Relaxed surfaces of Pd3Co2Ti4Sn4 (P42/nmc)

Miller indices refer to the conventional cell with roughly a = 4.3 Å, c = 24.8 Å. A slab's termination, or an adsorbate's site, needn't be the most stable one. Unless it was free, the lattice is the bulk crystal's, which may come from another functional.

A (001) slab (4 Co, 6 Pd, 8 Sn and 8 Ti atoms, net moment 3.7 μB), relaxed in r2SCAN with the first 16 atoms held:
26
Lattice="4.3407 0 0 0 4.3407 0 0 0 37.8384" pbc="T T F"
Pd 0 0 11.975
Ti 2.17 0 13.515
Sn 0 2.17 13.502
Pd 2.17 2.17 15.061
Sn 2.17 0 16.621
Ti 0 2.17 16.608
Pd 0 0 18.148
Sn 0 2.17 19.69
Ti 2.17 0 19.771
Co 0 0 21.25
Co 2.17 2.17 21.213
Ti 0 2.17 22.692
Sn 2.17 0 22.773
Pd 2.17 2.17 24.315
Sn 0 2.17 25.842
Ti 2.17 0 25.856
Sn 0 2.17 7.241
Ti 2.17 0 7.5
Co 0 0 8.846
Co 2.17 2.17 8.877
Ti 0 2.17 10.341
Sn 2.17 0 10.44
Pd 0 0 27.39
Ti 0 2.17 28.926
Sn 2.17 0 28.99
Pd 2.17 2.17 30.401

A (001) slab (8 Co, 12 Pd, 16 Sn and 16 Ti atoms, net moment 9 μB), relaxed in r2SCAN with the first 36 atoms held:
52
Lattice="6.1387 0 0 0 6.1387 0 0 0 39.381" pbc="T T F"
Ti 1.535 1.535 11.983
Sn 4.604 1.535 11.996
Sn 1.535 4.604 11.996
Ti 4.604 4.604 11.983
Pd 0 0 13.523
Pd 3.069 3.069 13.523
Sn 1.535 1.535 15.066
Ti 4.604 1.535 15.146
Ti 1.535 4.604 15.146
Sn 4.604 4.604 15.066
Co 0 0 16.625
Co 3.069 0 16.589
Co 0 3.069 16.589
Co 3.069 3.069 16.625
Ti 1.535 1.535 18.068
Sn 4.604 1.535 18.148
Sn 1.535 4.604 18.148
Ti 4.604 4.604 18.068
Pd 3.069 0 19.69
Pd 0 3.069 19.69
Sn 1.535 1.535 21.218
Ti 4.604 1.535 21.231
Ti 1.535 4.604 21.231
Sn 4.604 4.604 21.218
Pd 0 0 22.777
Pd 3.069 3.069 22.777
Ti 1.535 1.535 24.323
Sn 4.604 1.535 24.336
Sn 1.535 4.604 24.336
Ti 4.604 4.604 24.323
Pd 3.069 0 25.864
Pd 0 3.069 25.864
Sn 1.535 1.535 27.406
Sn 4.604 4.604 27.406
Ti 4.604 1.535 27.487
Ti 1.535 4.604 27.487
Pd 0 0 7.577
Sn 1.681 1.681 8.768
Sn 4.458 4.458 8.768
Ti 4.626 1.512 8.972
Ti 1.512 4.626 8.972
Pd 3.069 0 10.459
Pd 0 3.069 10.459
Co 0 0 28.926
Co 3.069 0 28.988
Co 0 3.069 28.988
Co 3.069 3.069 28.952
Ti 1.545 1.545 30.348
Ti 4.594 4.594 30.348
Sn 4.686 1.453 30.593
Sn 1.453 4.686 30.593
Pd 3.069 3.069 31.858

A (100) slab (12 Co, 18 Pd, 24 Sn and 24 Ti atoms, net moment 9.3 μB), relaxed in r2SCAN:
78
Lattice="4.3407 0 0 0 24.681 0 0 0 25.5519" pbc="T T F"
Sn 2.17 4.737 7.125
Sn 2.17 10.859 7.217
Sn 2.17 16.947 7.181
Sn 2.17 23.237 7.245
Pd 0 0.112 7.33
Ti 2.17 1.663 7.358
Pd 0 9.215 7.448
Pd 0 15.375 7.404
Co 0 6.224 7.55
Ti 2.17 13.831 7.476
Ti 2.17 19.743 7.479
Ti 2.17 7.639 7.551
Co 0 18.368 7.646
Pd 2.17 21.607 9.391
Ti 0 23.178 9.354
Sn 0 1.626 9.477
Pd 2.17 3.184 9.459
Ti 0 4.739 9.52
Co 2.17 6.207 9.522
Ti 0 10.786 9.488
Ti 0 17 9.523
Co 2.17 18.456 9.51
Sn 0 7.738 9.618
Pd 2.17 12.308 9.573
Sn 0 13.871 9.568
Sn 0 20.066 9.581
Pd 0 0.013 11.606
Ti 2.17 1.554 11.614
Sn 2.17 23.129 11.587
Sn 2.17 4.642 11.681
Co 0 6.148 11.726
Ti 2.17 7.66 11.71
Pd 0 9.278 11.749
Sn 2.17 16.944 11.708
Co 0 18.511 11.719
Ti 2.17 19.968 11.665
Sn 2.17 10.789 11.755
Ti 2.17 13.853 11.761
Pd 0 15.387 11.761
Sn 0 1.551 13.797
Pd 2.17 3.063 13.803
Ti 0 4.681 13.841
Co 2.17 6.193 13.826
Co 2.17 18.51 13.833
Sn 0 20.077 13.844
Pd 2.17 21.635 13.79
Ti 0 23.168 13.791
Sn 0 7.698 13.87
Ti 0 10.786 13.938
Pd 2.17 12.328 13.946
Ti 0 17.054 13.887
Sn 0 13.893 13.965
Sn 2.17 4.602 15.934
Pd 0 0.032 15.979
Co 0 6.133 16.03
Ti 2.17 7.602 16.032
Sn 2.17 16.955 15.971
Co 0 18.565 16.042
Ti 2.17 20.022 16.029
Sn 2.17 23.151 15.983
Ti 2.17 1.554 16.064
Pd 0 9.157 16.093
Sn 2.17 10.715 16.075
Ti 2.17 13.843 16.198
Pd 0 15.415 16.16
Co 2.17 18.654 17.906
Ti 0 4.702 18.001
Co 2.17 6.117 18.002
Pd 2.17 3.125 18.104
Ti 0 17.278 18.073
Pd 2.17 21.646 18.148
Ti 0 23.191 18.076
Ti 0 10.677 18.194
Pd 2.17 12.229 18.222
Sn 0 1.481 18.335
Sn 0 13.784 18.307
Sn 0 7.604 18.427
Sn 0 20.075 18.371

A (101) slab (12 Co, 18 Pd, 24 Sn and 24 Ti atoms, net moment 6.6 μB), relaxed in r2SCAN:
78
Lattice="4.3407 0 0 0 25.0598 0 0 0 28.0656" pbc="T T F"
Sn 2.17 23.014 7.45
Pd 0 24.474 7.658
Ti 2.17 0.951 7.936
Sn 2.17 3.972 8.23
Ti 0 16.551 8.674
Sn 0 19.365 8.804
Co 0 5.356 8.9
Co 2.17 17.889 9
Pd 2.17 20.909 9.124
Ti 2.17 6.753 9.156
Pd 0 8.312 9.309
Sn 2.17 9.992 9.327
Ti 0 22.407 9.34
Sn 0 0.476 10.038
Ti 2.17 12.826 10.048
Pd 0 14.322 10.192
Pd 2.17 2.026 10.27
Ti 0 3.542 10.596
Sn 2.17 15.855 10.598
Co 2.17 4.991 10.845
Co 0 17.489 10.847
Ti 2.17 18.929 11.079
Sn 0 6.484 11.2
Sn 2.17 22.01 11.545
Ti 0 9.515 11.582
Pd 0 23.551 11.828
Pd 2.17 11 11.904
Ti 2.17 0.015 12.102
Sn 0 12.543 12.16
Sn 2.17 3.068 12.704
Ti 0 15.651 12.698
Co 0 4.545 12.995
Co 2.17 17.082 12.981
Ti 2.17 6.048 13.241
Sn 0 18.636 13.243
Pd 2.17 20.176 13.497
Pd 0 7.643 13.557
Ti 0 21.685 13.732
Sn 2.17 9.139 13.811
Ti 2.17 12.145 14.334
Sn 0 24.692 14.254
Pd 2.17 1.128 14.509
Pd 0 13.654 14.568
Ti 0 2.723 14.824
Sn 2.17 15.194 14.823
Co 2.17 4.226 15.071
Co 0 16.748 15.085
Sn 0 5.703 15.362
Ti 2.17 18.179 15.368
Sn 2.17 21.287 15.906
Ti 0 8.755 15.963
Pd 2.17 10.279 16.237
Pd 0 22.83 16.162
Sn 0 11.821 16.52
Ti 2.17 24.316 16.483
Sn 2.17 2.287 16.866
Ti 0 14.901 16.986
Co 0 3.779 17.22
Co 2.17 16.341 17.219
Ti 2.17 5.229 17.469
Sn 0 17.975 17.467
Pd 0 6.745 17.795
Pd 2.17 19.508 17.874
Sn 2.17 8.294 18.028
Ti 0 21.005 18.018
Ti 2.17 11.423 18.726
Sn 0 23.838 18.739
Pd 2.17 0.458 18.757
Ti 0 2.018 18.91
Pd 0 12.922 18.941
Co 0 15.941 19.066
Co 2.17 3.414 19.165
Sn 2.17 14.465 19.262
Ti 2.17 17.279 19.392
Sn 0 4.798 19.835
Ti 0 7.819 20.13
Pd 2.17 9.357 20.407
Sn 0 10.816 20.616

A (102) slab (12 Co, 18 Pd, 24 Sn and 24 Ti atoms, net moment 7.9 μB), relaxed in r2SCAN:
78
Lattice="4.3407 0 0 0 26.1633 0 0 0 27.997" pbc="T T F"
Sn 0 1.103 7.547
Pd 2.17 2.526 7.97
Sn 2.17 23.421 8.513
Ti 0 3.966 8.629
Ti 0 16.897 8.664
Pd 0 24.881 8.806
Ti 2.17 0.162 9.227
Co 2.17 5.215 9.154
Co 2.17 18.165 9.195
Sn 0 19.643 9.211
Sn 0 6.765 9.256
Ti 2.17 13.101 9.577
Pd 0 14.477 9.826
Pd 2.17 21.097 9.808
Ti 0 22.52 10.268
Sn 2.17 3.011 10.514
Ti 0 9.415 10.516
Sn 2.17 15.931 10.471
Pd 2.17 10.855 10.886
Co 0 4.498 10.984
Co 0 17.481 10.959
Sn 0 12.333 11.424
Ti 2.17 18.852 11.425
Sn 0 25.476 11.37
Ti 2.17 5.826 11.535
Pd 2.17 0.75 11.878
Pd 0 7.29 12.018
Sn 2.17 21.799 12.374
Ti 0 2.297 12.454
Sn 2.17 8.748 12.536
Ti 0 15.349 12.483
Pd 0 23.269 12.884
Co 2.17 16.725 13.004
Co 2.17 3.716 13.053
Ti 2.17 24.717 13.4
Ti 2.17 11.627 13.494
Sn 0 18.215 13.509
Sn 0 5.134 13.572
Pd 0 13.074 13.983
Pd 2.17 19.689 14.014
Sn 2.17 1.466 14.425
Sn 2.17 14.548 14.488
Ti 0 21.137 14.503
Ti 0 8.046 14.597
Co 0 2.884 14.944
Co 0 16.038 14.993
Pd 2.17 9.494 15.113
Ti 2.17 4.303 15.543
Ti 2.17 17.415 15.514
Sn 0 24.016 15.461
Sn 0 10.965 15.623
Pd 2.17 25.473 15.979
Pd 0 5.85 16.119
Ti 0 0.774 16.462
Sn 2.17 7.288 16.627
Ti 0 13.912 16.572
Sn 2.17 20.431 16.573
Co 2.17 2.102 17.013
Co 2.17 15.282 17.038
Pd 0 21.908 17.111
Sn 0 3.589 17.483
Sn 0 16.832 17.526
Ti 2.17 23.349 17.482
Ti 2.17 10.244 17.729
Pd 0 11.666 18.189
Pd 2.17 18.286 18.171
Ti 0 19.663 18.42
Sn 2.17 25.998 18.741
Co 0 1.385 18.843
Ti 0 6.438 18.77
Sn 2.17 13.121 18.786
Co 0 14.598 18.802
Pd 2.17 7.882 19.191
Ti 2.17 15.866 19.333
Ti 2.17 2.634 19.368
Sn 0 9.343 19.484
Pd 0 4.074 20.027
Sn 2.17 5.497 20.45

A (103) slab (12 Co, 18 Pd, 24 Sn and 24 Ti atoms, net moment 10.3 μB), relaxed in r2SCAN:
78
Lattice="4.3407 0 0 0 27.9057 0 0 0 25.7361" pbc="T T F"
Sn 2.17 4.479 7.438
Ti 0 18.089 7.629
Sn 0 0.585 7.997
Ti 2.17 14.231 8.036
Co 2.17 19.266 8.317
Co 0 5.636 8.361
Sn 2.17 24.566 8.375
Pd 2.17 1.965 8.496
Pd 0 15.544 8.461
Sn 0 20.732 8.537
Ti 0 10.541 8.631
Pd 0 25.965 8.886
Ti 2.17 6.801 9.081
Pd 2.17 11.868 9.056
Ti 0 3.343 9.278
Sn 2.17 16.893 9.309
Pd 2.17 22.088 9.331
Ti 2.17 27.323 9.514
Pd 0 8.19 9.569
Sn 0 13.255 9.818
Co 0 18.357 9.984
Ti 0 23.436 9.986
Co 2.17 4.573 10.155
Sn 2.17 9.532 10.393
Ti 2.17 19.656 10.623
Sn 0 5.875 10.942
Sn 2.17 2.127 11.132
Ti 0 16.06 11.235
Sn 0 26.225 11.506
Ti 2.17 12.253 11.767
Co 0 3.44 11.945
Co 2.17 17.347 11.923
Sn 2.17 22.452 11.965
Pd 2.17 27.595 12.171
Ti 0 8.573 12.32
Pd 0 13.619 12.443
Sn 0 18.75 12.609
Ti 2.17 4.732 12.748
Pd 0 23.828 12.683
Ti 0 1.119 12.988
Pd 2.17 9.929 13.053
Sn 2.17 15.006 13.127
Pd 2.17 20.137 13.293
Ti 2.17 25.183 13.416
Pd 0 6.161 13.565
Co 2.17 2.411 13.792
Sn 0 11.304 13.771
Co 0 16.409 13.813
Ti 0 21.503 13.969
Sn 2.17 7.531 14.23
Ti 2.17 17.696 14.501
Sn 0 3.723 14.604
Sn 2.17 27.881 14.794
Ti 0 14.1 15.113
Sn 0 24.224 15.343
Co 0 1.278 15.581
Ti 2.17 10.32 15.75
Co 2.17 15.4 15.752
Sn 2.17 20.501 15.918
Ti 0 6.433 16.222
Pd 2.17 25.566 16.167
Pd 0 11.668 16.405
Sn 0 16.863 16.427
Ti 2.17 2.508 16.458
Pd 0 21.888 16.68
Ti 0 26.955 16.655
Pd 2.17 7.791 16.85
Ti 2.17 23.215 17.105
Pd 0 3.886 17.24
Sn 2.17 13.025 17.199
Pd 2.17 18.212 17.275
Co 2.17 0.215 17.375
Sn 0 9.19 17.361
Co 0 14.49 17.419
Sn 2.17 5.266 17.739
Ti 0 19.525 17.7
Ti 2.17 15.668 18.107
Sn 0 1.371 18.298
